Relaxed point defects in RhNi2Si6 (Immm)

Each is one defect in a periodic cell, named by the atoms that it adds and removes. Nearby atoms may have rearranged, and its site needn't be the most stable one. Unless it was free, the lattice is the bulk crystal's, which may come from another functional.

One interstitial H atom (HNi10Rh5Si30), relaxed in PBEsol with the lattice free:
46
Lattice="5.7076 -5.7397 -2.7675 -7.678 -0.0805 -5.5088 26.8884 0.2759 5.4874" pbc="T T T"
Si -1.931 -3.852 -6.878
Ni -0.017 -3.797 -5.527
Ni 3.832 -3.818 -5.512
Si 15.293 -5.628 -4.263
Si 1.904 -3.796 -4.191
Si 5.759 -3.785 -4.178
Si 9.598 -3.724 -4.184
Si -0.026 -1.952 -4.118
Si 3.821 -1.952 -4.121
Si -1.968 -0.07 -3.978
Rh 21.084 -5.581 -2.791
Rh 13.3 -5.54 -2.787
H 12.166 -4.423 -2.769
Ni 1.895 -1.93 -2.793
Ni 5.757 -1.933 -2.801
Ni 9.593 -1.866 -2.756
Si 5.704 0.002 -1.562
Si 3.829 -1.945 -1.461
Si -1.906 -0.034 -1.456
Si 1.929 0.01 -1.49
Si 9.578 -3.73 -1.354
Si 17.268 -3.658 -1.367
Si 21.102 -3.597 -1.398
Si 7.667 -1.872 -1.431
Si 11.526 -1.875 -1.435
Si 15.382 -1.823 -1.431
Si 15.302 -5.628 -1.324
Si 26.854 -5.501 -1.31
Si 13.463 -3.605 -1.286
Ni 23.05 -3.591 -0.07
Ni 15.373 -3.684 -0.008
Ni 19.191 -3.657 -0.039
Rh 3.84 0.015 -0.011
Rh 11.509 0.106 -0.033
Rh 19.229 0.167 -0.022
Si 26.836 -5.5 1.241
Si 21.153 -3.525 1.227
Si 24.955 -3.566 1.297
Si 15.362 -1.827 1.391
Si 19.194 -1.797 1.402
Si 23.048 -1.755 1.386
Si 13.449 0.125 1.424
Si 17.306 0.168 1.451
Ni 21.142 -1.726 2.733
Ni 24.962 -1.735 2.738
Si 26.884 -1.719 4.06
